Relaxed structures from a DFT study of CHF3 adsorbed on fluorinated monoclinic HfO2(001), with 7.6 bridging F per nm²

They can include metastable forms and reference structures, such as a clean host or a free molecule. Learned potentials proposed many of the starting structures, and made any amorphous part.

A slab (CF19HHf32O56), relaxed in r2SCAN+rVV10 with the first 28 atoms held:
109
Lattice="10.179 0 0 0 10.3684 0 0 0 27" pbc="T T F"
F 4.031 1.17 5
F 9.121 1.17 5
F 4.032 6.354 5
F 9.121 6.354 5
O 4.256 3.743 5.235
O 9.346 3.743 5.235
O 4.256 8.927 5.235
O 9.346 8.927 5.235
F 1.398 0.967 5.609
F 6.487 0.967 5.609
F 1.398 6.151 5.609
F 6.488 6.151 5.609
Hf 3.034 4.912 6.149
Hf 8.123 4.912 6.149
Hf 3.034 10.096 6.149
Hf 8.123 10.096 6.149
Hf 0.001 2.387 6.374
Hf 5.09 2.387 6.374
Hf 0.001 7.572 6.374
Hf 5.09 7.572 6.374
O 1.676 3.53 6.748
O 6.765 3.53 6.748
O 1.676 8.714 6.748
O 6.765 8.714 6.748
O 3.606 1.24 7.465
O 8.695 1.24 7.466
O 3.606 6.424 7.466
O 8.695 6.424 7.465
O 4.037 3.889 7.769
O 9.127 3.889 7.769
O 4.036 9.073 7.773
O 9.128 9.073 7.771
O 0.854 1.597 8.264
O 5.941 1.598 8.264
O 0.852 6.783 8.263
O 5.943 6.781 8.264
Hf 2.461 2.775 8.666
Hf 7.55 2.773 8.663
Hf 2.457 7.96 8.668
Hf 7.55 7.957 8.665
Hf 4.707 0.227 9.114
Hf 9.803 0.224 9.117
Hf 4.706 5.41 9.112
Hf 9.796 5.411 9.111
O 1.27 4.218 9.448
O 6.362 9.405 9.445
O 6.356 4.214 9.451
O 1.274 9.402 9.46
O 3.139 1.324 10.058
O 8.231 1.325 10.056
O 3.139 6.511 10.056
O 8.229 6.509 10.054
O 3.616 3.844 10.343
O 8.702 3.848 10.341
O 8.71 9.029 10.347
O 3.619 9.033 10.356
O 0.399 6.14 10.949
O 0.396 0.949 10.96
O 5.484 0.947 10.957
O 5.48 6.132 10.953
Hf 2.054 4.947 11.284
Hf 7.137 4.943 11.285
Hf 2.062 10.136 11.306
Hf 7.14 10.124 11.284
Hf 4.289 2.394 11.741
Hf 9.376 2.4 11.728
Hf 4.293 7.587 11.739
Hf 9.395 7.586 11.735
O 0.812 3.57 12.116
O 5.911 3.56 12.131
O 0.835 8.746 12.134
O 5.932 8.721 12.106
O 2.712 1.295 12.649
O 7.788 1.282 12.64
O 2.711 6.476 12.642
O 7.811 6.465 12.636
O 3.155 3.943 12.918
O 8.245 3.933 12.923
O 8.257 9.118 12.928
O 3.174 9.137 12.958
O 10.125 1.677 13.649
O 5.047 1.671 13.672
O 5.075 6.825 13.654
O 10.159 6.845 13.665
Hf 1.648 2.783 14.004
Hf 6.748 2.772 14.013
Hf 6.765 7.936 14
Hf 1.677 7.961 14.026
Hf 8.807 0.265 14.25
Hf 3.702 0.289 14.337
Hf 3.716 5.444 14.26
Hf 8.81 5.446 14.258
F 5.393 9.368 14.709
F 0.285 4.231 14.773
F 5.379 4.222 14.768
F 0.281 9.413 14.761
O 2.363 1.401 15.166
O 7.56 1.406 15.188
O 2.489 6.601 15.184
O 7.585 6.604 15.184
F 2.75 3.968 15.384
F 7.83 3.975 15.389
F 2.733 9.157 15.425
F 7.827 9.171 15.404
F 4.639 0.803 16.473
H 6.532 0.12 16.715
C 5.601 0.16 17.274
F 5.111 9.336 17.567
F 5.686 0.888 18.373

A slab (CF19HHf32O56), relaxed in r2SCAN+rVV10 with the first 28 atoms held:
109
Lattice="10.179 0 0 0 10.3684 0 0 0 27" pbc="T T F"
F 4.031 1.17 5
F 9.121 1.17 5
F 4.032 6.354 5
F 9.121 6.354 5
O 4.256 3.743 5.235
O 9.346 3.743 5.235
O 4.256 8.927 5.235
O 9.346 8.927 5.235
F 1.398 0.967 5.609
F 6.487 0.967 5.609
F 1.398 6.151 5.609
F 6.488 6.151 5.609
Hf 3.034 4.912 6.149
Hf 8.123 4.912 6.149
Hf 3.034 10.096 6.149
Hf 8.123 10.096 6.149
Hf 0.001 2.387 6.374
Hf 5.09 2.387 6.374
Hf 0.001 7.572 6.374
Hf 5.09 7.572 6.374
O 1.676 3.53 6.748
O 6.765 3.53 6.748
O 1.676 8.714 6.748
O 6.765 8.714 6.748
O 3.606 1.24 7.465
O 8.695 1.24 7.466
O 3.606 6.424 7.466
O 8.695 6.424 7.465
O 4.036 3.89 7.773
O 9.128 3.889 7.77
O 4.037 9.073 7.77
O 9.127 9.074 7.769
O 0.852 1.599 8.263
O 5.942 1.598 8.264
O 0.854 6.782 8.264
O 5.94 6.783 8.266
Hf 2.458 2.776 8.667
Hf 7.55 2.774 8.664
Hf 2.461 7.958 8.666
Hf 7.55 7.958 8.663
Hf 4.707 0.226 9.112
Hf 9.795 0.227 9.112
Hf 4.707 5.411 9.115
Hf 9.802 5.408 9.115
O 6.362 4.222 9.445
O 1.27 9.403 9.448
O 6.358 9.401 9.45
O 1.273 4.218 9.459
O 3.139 1.326 10.054
O 8.229 1.325 10.054
O 3.138 6.509 10.06
O 8.231 6.509 10.056
O 8.711 3.845 10.343
O 3.617 9.028 10.346
O 8.704 9.031 10.343
O 3.618 3.849 10.354
O 5.48 0.946 10.954
O 0.398 0.955 10.95
O 0.396 6.133 10.958
O 5.481 6.129 10.961
Hf 7.142 4.94 11.285
Hf 2.06 4.951 11.304
Hf 2.053 10.132 11.283
Hf 7.138 10.126 11.287
Hf 4.296 2.403 11.737
Hf 9.391 2.403 11.735
Hf 4.294 7.581 11.742
Hf 9.374 7.582 11.73
O 5.93 3.541 12.106
O 0.834 3.561 12.132
O 5.916 8.739 12.126
O 0.815 8.75 12.115
O 2.709 1.292 12.639
O 7.811 1.279 12.636
O 7.79 6.465 12.64
O 2.713 6.477 12.655
O 8.257 3.933 12.922
O 3.152 9.128 12.922
O 8.249 9.115 12.929
O 3.172 3.951 12.954
O 10.139 6.854 13.649
O 5.069 1.65 13.651
O 10.158 1.662 13.665
O 5.046 6.863 13.683
Hf 1.672 2.778 14.024
Hf 6.764 2.763 14.005
Hf 1.649 7.965 13.995
Hf 6.756 7.958 14.026
Hf 3.717 0.269 14.253
Hf 8.808 0.265 14.259
Hf 8.803 5.449 14.258
Hf 3.713 5.464 14.324
F 5.377 4.18 14.706
F 5.392 9.439 14.74
F 0.284 4.228 14.765
F 0.3 9.417 14.77
O 2.486 1.417 15.185
O 7.582 1.422 15.181
O 2.39 6.599 15.182
O 7.585 6.612 15.185
F 2.727 3.981 15.424
F 7.82 3.989 15.387
F 2.775 9.144 15.401
F 7.836 9.172 15.399
F 4.695 5.907 16.471
H 3.398 7.339 17.061
F 5.331 7.902 17.068
C 4.398 6.987 17.304
F 4.519 6.543 18.541

A slab (CF19HHf32O56), relaxed in r2SCAN+rVV10 with the first 28 atoms held:
109
Lattice="10.179 0 0 0 10.3684 0 0 0 27" pbc="T T F"
F 4.031 1.17 5
F 9.121 1.17 5
F 4.032 6.354 5
F 9.121 6.354 5
O 4.256 3.743 5.235
O 9.346 3.743 5.235
O 4.256 8.927 5.235
O 9.346 8.927 5.235
F 1.398 0.967 5.609
F 6.487 0.967 5.609
F 1.398 6.151 5.609
F 6.488 6.151 5.609
Hf 3.034 4.912 6.149
Hf 8.123 4.912 6.149
Hf 3.034 10.096 6.149
Hf 8.123 10.096 6.149
Hf 0.001 2.387 6.374
Hf 5.09 2.387 6.374
Hf 0.001 7.572 6.374
Hf 5.09 7.572 6.374
O 1.676 3.53 6.748
O 6.765 3.53 6.748
O 1.676 8.714 6.748
O 6.765 8.714 6.748
O 3.606 1.24 7.465
O 8.695 1.24 7.466
O 3.606 6.424 7.466
O 8.695 6.424 7.465
O 4.037 3.888 7.77
O 9.127 3.889 7.77
O 4.036 9.074 7.773
O 9.128 9.073 7.77
O 0.854 1.597 8.264
O 5.94 1.599 8.266
O 0.852 6.783 8.263
O 5.942 6.782 8.264
Hf 2.461 2.774 8.666
Hf 7.549 2.774 8.663
Hf 2.458 7.96 8.668
Hf 7.55 7.958 8.664
Hf 4.707 0.227 9.115
Hf 9.802 0.224 9.115
Hf 4.707 5.41 9.112
Hf 9.795 5.411 9.112
O 1.27 4.219 9.448
O 6.358 4.216 9.45
O 6.362 9.406 9.445
O 1.273 9.402 9.459
O 3.138 1.325 10.06
O 8.231 1.325 10.056
O 3.139 6.51 10.055
O 8.229 6.509 10.054
O 3.617 3.844 10.346
O 8.703 3.847 10.343
O 8.711 9.029 10.343
O 3.618 9.033 10.354
O 0.396 0.949 10.958
O 5.481 0.945 10.961
O 0.398 6.139 10.95
O 5.48 6.13 10.954
Hf 2.053 4.948 11.283
Hf 7.138 4.941 11.287
Hf 2.06 10.135 11.304
Hf 7.142 10.124 11.285
Hf 4.294 2.397 11.742
Hf 9.374 2.397 11.73
Hf 4.296 7.587 11.737
Hf 9.391 7.587 11.735
O 0.815 3.566 12.115
O 5.916 3.554 12.126
O 0.834 8.745 12.132
O 5.93 8.725 12.106
O 7.789 1.28 12.64
O 2.709 6.477 12.639
O 7.81 6.463 12.636
O 2.713 1.293 12.654
O 3.152 3.944 12.922
O 8.249 3.931 12.929
O 8.257 9.117 12.922
O 3.172 9.135 12.954
O 10.138 1.669 13.649
O 5.046 1.679 13.683
O 5.069 6.835 13.651
O 10.158 6.846 13.665
Hf 1.649 2.781 13.995
Hf 6.756 2.773 14.027
Hf 6.764 7.948 14.005
Hf 1.672 7.962 14.024
Hf 3.712 0.279 14.324
Hf 8.803 0.264 14.258
Hf 8.808 5.449 14.259
Hf 3.717 5.453 14.253
F 5.392 4.255 14.739
F 5.377 9.364 14.706
F 0.3 4.233 14.77
F 0.285 9.412 14.764
O 2.389 1.414 15.182
O 7.585 1.428 15.185
O 2.486 6.601 15.185
O 7.582 6.606 15.181
F 2.775 3.959 15.4
F 7.835 3.988 15.399
F 2.727 9.164 15.424
F 7.82 9.173 15.387
F 4.692 0.722 16.472
H 3.389 2.147 17.066
F 5.319 2.72 17.067
C 4.392 1.8 17.306
F 4.52 1.357 18.543
